Relaxed structures from a DFT study of atomic N adsorbed on hydroxylated hexagonal La2O3(0001), with 10.0 OH per nm²

They can include metastable forms and reference structures, such as a clean host or a free molecule. Learned potentials proposed many of the starting structures, and made any amorphous part.

A slab (H12La36NO60, net moment 1 μB), relaxed in r2SCAN+rVV10 with the first 45 atoms held:
109
Lattice="11.7859 0 0 -5.893 10.2069 0 0 0 29" pbc="T T F"
O 1.963 1.134 5
O 5.891 1.134 5
O 9.82 1.134 5
O -0.001 4.536 5
O 3.927 4.536 5
O 7.856 4.536 5
O -1.966 7.938 5
O 1.963 7.938 5
O 5.891 7.938 5
La -0.001 2.267 5.603
La 3.928 2.267 5.603
La 7.856 2.267 5.603
La -1.965 5.67 5.603
La 1.963 5.67 5.603
La 5.892 5.67 5.603
La -3.93 9.072 5.603
La -0.001 9.072 5.603
La 3.928 9.072 5.603
O 3.926 0 7.106
O 7.855 0 7.106
O 11.784 0 7.106
O 1.962 3.402 7.106
O 5.891 3.402 7.106
O 9.82 3.402 7.106
O -0.002 6.805 7.106
O 3.926 6.805 7.106
O 7.855 6.805 7.106
La 1.96 1.131 8.585
La 5.888 1.131 8.585
La 9.817 1.131 8.585
La -0.005 4.533 8.585
La 3.924 4.533 8.585
La 7.853 4.533 8.585
La -1.969 7.936 8.585
La 1.96 7.936 8.585
La 5.888 7.936 8.585
O -0.004 2.265 9.241
O 3.924 2.265 9.241
O 7.853 2.265 9.241
O -1.968 5.668 9.241
O 1.96 5.668 9.241
O 5.889 5.668 9.241
O -3.933 9.07 9.241
O -0.004 9.07 9.241
O 3.924 9.07 9.241
O 1.906 1.141 11.047
O 5.888 1.062 10.963
O 5.881 7.947 10.963
O 9.897 1.185 11.059
O 3.927 4.593 11.118
O 7.778 4.555 11.081
O -1.901 7.863 11.119
O 1.966 7.901 11.114
O -0.015 4.551 11.344
La 3.917 2.276 11.627
La 7.839 2.208 11.686
La 2.014 5.676 11.745
La 5.897 5.784 11.736
La 0.03 9.074 11.666
La 3.991 9.125 11.745
La 0.021 2.217 11.821
La -2.103 5.659 11.801
La -3.951 9.038 11.767
O 4.132 0.16 12.889
O 5.827 2.719 13.24
O 7.609 6.953 13.186
O 6.075 9.831 13.288
O 8.087 0.188 13.373
O 9.107 3.23 13.401
O 3.987 7.378 13.368
O 2.471 2.943 13.451
H 5.8 3.61 13.675
N -2.458 9.892 13.923
O 1.735 5.686 14.146
O -0.005 8.554 14.08
O 5.693 5.136 14.229
O -1.754 5.857 14.23
O -0.23 2.293 14.366
La 5.89 7.777 14.734
La 5.822 0.695 14.815
La 7.949 4.68 14.796
La 1.679 1.215 14.914
La 9.467 1.368 14.925
La 3.613 4.429 14.939
La 2.099 7.919 14.872
La -0.091 4.544 15.111
La -1.917 7.885 15.359
O 4.044 2.122 15.828
O 7.249 2.493 15.786
O 4.581 9.539 15.883
O -4.016 9.314 16.123
O 3.866 6.589 16.231
O 1.827 9.909 16.322
O 1.661 3.426 16.45
O -2.004 3.578 16.384
O 7.781 6.521 16.357
O 0.098 6.725 16.407
H 4.017 9.383 16.65
H 7.401 2.306 16.718
H 4.066 2.072 16.788
O -0.896 9.621 16.822
H -4.384 9.061 16.974
H 1.145 9.818 17.004
H 3.86 6.696 17.186
H -1.667 10.042 17.214
H 9.573 3.651 17.318
H 7.634 6.579 17.304
H 0.19 7.042 17.31
H 1.767 3.386 17.403

A slab (H12La36NO60, net moment 1 μB), relaxed in r2SCAN+rVV10 with the first 45 atoms held:
109
Lattice="11.7859 0 0 -5.893 10.2069 0 0 0 29" pbc="T T F"
O 1.963 1.134 5
O 5.891 1.134 5
O 9.82 1.134 5
O -0.001 4.536 5
O 3.927 4.536 5
O 7.856 4.536 5
O -1.966 7.938 5
O 1.963 7.938 5
O 5.891 7.938 5
La -0.001 2.267 5.603
La 3.928 2.267 5.603
La 7.856 2.267 5.603
La -1.965 5.67 5.603
La 1.963 5.67 5.603
La 5.892 5.67 5.603
La -3.93 9.072 5.603
La -0.001 9.072 5.603
La 3.928 9.072 5.603
O 3.926 0 7.106
O 7.855 0 7.106
O 11.784 0 7.106
O 1.962 3.402 7.106
O 5.891 3.402 7.106
O 9.82 3.402 7.106
O -0.002 6.805 7.106
O 3.926 6.805 7.106
O 7.855 6.805 7.106
La 1.96 1.131 8.585
La 5.888 1.131 8.585
La 9.817 1.131 8.585
La -0.005 4.533 8.585
La 3.924 4.533 8.585
La 7.853 4.533 8.585
La -1.969 7.936 8.585
La 1.96 7.936 8.585
La 5.888 7.936 8.585
O -0.004 2.265 9.241
O 3.924 2.265 9.241
O 7.853 2.265 9.241
O -1.968 5.668 9.241
O 1.96 5.668 9.241
O 5.889 5.668 9.241
O -3.933 9.07 9.241
O -0.004 9.07 9.241
O 3.924 9.07 9.241
O 1.898 1.132 11.049
O 9.886 1.189 11.041
O 7.796 4.558 11
O 5.883 7.91 10.99
O 5.887 1.07 11.058
O 3.941 4.585 11.063
O -1.918 7.908 11.112
O 1.914 7.93 11.148
O 0.04 4.528 11.247
La 3.898 2.244 11.699
La 7.87 2.26 11.689
La -2.013 5.589 11.719
La 2.026 5.661 11.738
La 5.875 5.699 11.669
La -0.032 9.087 11.707
La 3.981 9.126 11.745
La 0.006 2.22 11.809
La -3.964 9.084 11.751
O 7.832 6.669 12.84
O 5.858 3.021 13.144
O 5.954 9.839 13.21
O 2.474 3.294 13.342
O 9.265 3.394 13.316
O 8.133 0.348 13.413
O 3.709 0.417 13.433
O 3.99 7.41 13.428
H 5.935 3.814 13.724
N -3.795 7.506 13.867
O 1.726 5.92 14.102
O -1.582 6.022 14.113
O 0.017 8.798 14.104
O -0.044 2.32 14.322
O 5.882 5.428 14.354
La 5.908 0.933 14.721
La 2.035 1.393 14.782
La 3.704 4.751 14.849
La 5.747 8.027 14.841
La 9.614 1.536 14.874
La 8.131 4.937 14.871
La 2.07 8.1 14.92
La 0.026 4.627 15.009
La -1.841 8.054 15.349
O 4.223 2.454 15.705
O 7.414 2.682 15.675
O 4.344 9.613 15.937
O -4.07 9.427 15.988
O 3.834 6.738 16.294
O -1.81 3.655 16.353
O 1.857 3.659 16.363
O 0.188 6.886 16.364
O 1.75 10.093 16.391
H 7.492 2.426 16.6
H 3.668 9.625 16.633
H 4.172 2.466 16.665
O -3.303 6.503 16.721
O -1.022 9.976 16.671
H -4.164 9.193 16.918
H 1.016 10.004 17.016
H 4.198 0.194 17.207
H 3.815 6.864 17.246
H -2.045 3.72 17.281
H 1.88 3.675 17.323
H 0.273 6.99 17.315
H -3.039 6.183 17.587

A slab (H12La36NO60, net moment 1 μB), relaxed in r2SCAN+rVV10 with the first 45 atoms held:
109
Lattice="11.7859 0 0 -5.893 10.2069 0 0 0 29" pbc="T T F"
O 1.963 1.134 5
O 5.891 1.134 5
O 9.82 1.134 5
O -0.001 4.536 5
O 3.927 4.536 5
O 7.856 4.536 5
O -1.966 7.938 5
O 1.963 7.938 5
O 5.891 7.938 5
La -0.001 2.267 5.603
La 3.928 2.267 5.603
La 7.856 2.267 5.603
La -1.965 5.67 5.603
La 1.963 5.67 5.603
La 5.892 5.67 5.603
La -3.93 9.072 5.603
La -0.001 9.072 5.603
La 3.928 9.072 5.603
O 3.926 0 7.106
O 7.855 0 7.106
O 11.784 0 7.106
O 1.962 3.402 7.106
O 5.891 3.402 7.106
O 9.82 3.402 7.106
O -0.002 6.805 7.106
O 3.926 6.805 7.106
O 7.855 6.805 7.106
La 1.96 1.131 8.585
La 5.888 1.131 8.585
La 9.817 1.131 8.585
La -0.005 4.533 8.585
La 3.924 4.533 8.585
La 7.853 4.533 8.585
La -1.969 7.936 8.585
La 1.96 7.936 8.585
La 5.888 7.936 8.585
O -0.004 2.265 9.241
O 3.924 2.265 9.241
O 7.853 2.265 9.241
O -1.968 5.668 9.241
O 1.96 5.668 9.241
O 5.889 5.668 9.241
O -3.933 9.07 9.241
O -0.004 9.07 9.241
O 3.924 9.07 9.241
O 5.869 1.054 11.012
O 1.911 1.15 10.99
O 9.881 1.189 11.018
O 5.89 7.952 10.974
O 3.954 4.577 11.138
O 7.788 4.579 11.1
O -1.904 7.858 11.134
O 1.945 7.905 11.146
O -0.006 4.549 11.181
La 3.893 2.222 11.666
La 7.844 2.215 11.694
La 5.88 5.788 11.742
La -3.95 9.065 11.704
La 0.002 9.081 11.661
La 3.983 9.132 11.744
La 0.009 2.23 11.759
La -2.035 5.605 11.774
La 2.002 5.636 11.768
O -5.683 10.16 13.145
O 5.79 2.784 13.235
O 2.385 3.082 13.303
O -4.024 7.143 13.309
O 4.088 7.283 13.279
O 3.644 0.076 13.376
O 8.171 0.224 13.382
O 9.134 3.205 13.361
H 5.886 3.655 13.701
O 0.056 8.73 13.992
O -1.587 5.835 14.174
O 1.715 5.81 14.167
O 5.861 5.2 14.258
O -0.249 2.681 14.438
La 1.865 1.106 14.585
La 5.82 0.796 14.791
La 3.655 4.543 14.822
La 8.112 4.744 14.818
La 5.898 7.674 14.804
La -1.993 8.009 14.857
La 2.144 8.035 14.856
La 9.502 1.411 14.959
La 0.076 4.864 15.592
O 4.339 9.384 15.59
O 3.91 2.2 15.739
O 7.304 2.564 15.733
N 0.005 2.3 15.752
O -4.081 9.303 15.838
O 3.952 6.663 16.158
O 7.9 6.705 16.334
O 1.741 10.037 16.306
O 0.081 7.127 16.361
O -2.115 3.95 16.529
H 4.094 9.237 16.511
H -4.039 8.694 16.586
O -1.151 9.678 16.552
H 3.96 2.186 16.7
H 7.407 2.43 16.681
O 2.237 4.455 16.785
H 3.636 6.314 17
H -0.105 7.863 16.958
H -1.928 10.03 16.994
H 1.167 9.932 17.073
H 8.041 6.392 17.233
H 2.145 3.636 17.279
H -2.105 3.654 17.443

A slab (H12La36NO60, net moment 3 μB), relaxed in r2SCAN+rVV10 with the first 45 atoms held:
109
Lattice="11.7859 0 0 -5.893 10.2069 0 0 0 29" pbc="T T F"
O 1.963 1.134 5
O 5.891 1.134 5
O 9.82 1.134 5
O -0.001 4.536 5
O 3.927 4.536 5
O 7.856 4.536 5
O -1.966 7.938 5
O 1.963 7.938 5
O 5.891 7.938 5
La -0.001 2.267 5.603
La 3.928 2.267 5.603
La 7.856 2.267 5.603
La -1.965 5.67 5.603
La 1.963 5.67 5.603
La 5.892 5.67 5.603
La -3.93 9.072 5.603
La -0.001 9.072 5.603
La 3.928 9.072 5.603
O 3.926 0 7.106
O 7.855 0 7.106
O 11.784 0 7.106
O 1.962 3.402 7.106
O 5.891 3.402 7.106
O 9.82 3.402 7.106
O -0.002 6.805 7.106
O 3.926 6.805 7.106
O 7.855 6.805 7.106
La 1.96 1.131 8.585
La 5.888 1.131 8.585
La 9.817 1.131 8.585
La -0.005 4.533 8.585
La 3.924 4.533 8.585
La 7.853 4.533 8.585
La -1.969 7.936 8.585
La 1.96 7.936 8.585
La 5.888 7.936 8.585
O -0.004 2.265 9.241
O 3.924 2.265 9.241
O 7.853 2.265 9.241
O -1.968 5.668 9.241
O 1.96 5.668 9.241
O 5.889 5.668 9.241
O -3.933 9.07 9.241
O -0.004 9.07 9.241
O 3.924 9.07 9.241
O 5.883 1.05 11.015
O 1.894 1.164 11.042
O 9.886 1.173 11.041
O 5.886 7.925 10.959
O 3.977 4.571 11.096
O 7.787 4.578 11.084
O -1.92 7.89 11.124
O 1.927 7.903 11.132
O -0.001 4.557 11.262
La 3.906 2.219 11.676
La 7.864 2.226 11.676
La -2.055 5.636 11.742
La 5.885 5.777 11.727
La -3.979 9.087 11.75
La -0.003 9.075 11.66
La 3.99 9.105 11.749
La -0.005 2.235 11.815
La 2.044 5.643 11.754
O 5.879 2.796 13.188
O 5.956 9.859 13.182
O 2.499 3.215 13.322
O 9.227 3.258 13.33
O -4.024 7.172 13.317
O 4.015 7.256 13.316
O 3.648 0.177 13.429
O 8.101 0.271 13.406
H 5.879 3.66 13.675
O 0.014 8.693 14.02
O 1.702 5.827 14.143
O -1.668 5.875 14.117
O 5.852 5.204 14.23
O -0.064 2.341 14.354
La 5.919 0.813 14.715
La 5.885 7.817 14.743
La 1.993 1.349 14.764
La 8.067 4.721 14.801
La 9.645 1.418 14.857
La 3.682 4.626 14.857
La -2.041 8.006 14.903
La 2.073 8.004 14.905
La -0.011 4.621 15.152
O 4.212 2.323 15.677
O 7.412 2.52 15.705
O -4.178 9.361 15.775
O 4.329 9.437 15.767
O 3.866 6.625 16.253
O 7.943 6.619 16.294
O 0.016 6.905 16.28
O -1.903 3.609 16.375
O 1.838 3.58 16.379
O 1.666 9.959 16.366
H 4.24 2.142 16.625
H 7.494 2.272 16.631
H 3.853 9.375 16.603
H -3.994 9.187 16.704
N -1.415 9.756 16.768
H 3.884 6.718 17.209
H -0.03 7.203 17.192
H 1.131 9.975 17.167
H 2.071 3.433 17.298
H 9.634 3.617 17.302
H -3.813 6.673 17.253
O 4.966 0.317 17.612
H 2.516 1.134 17.714
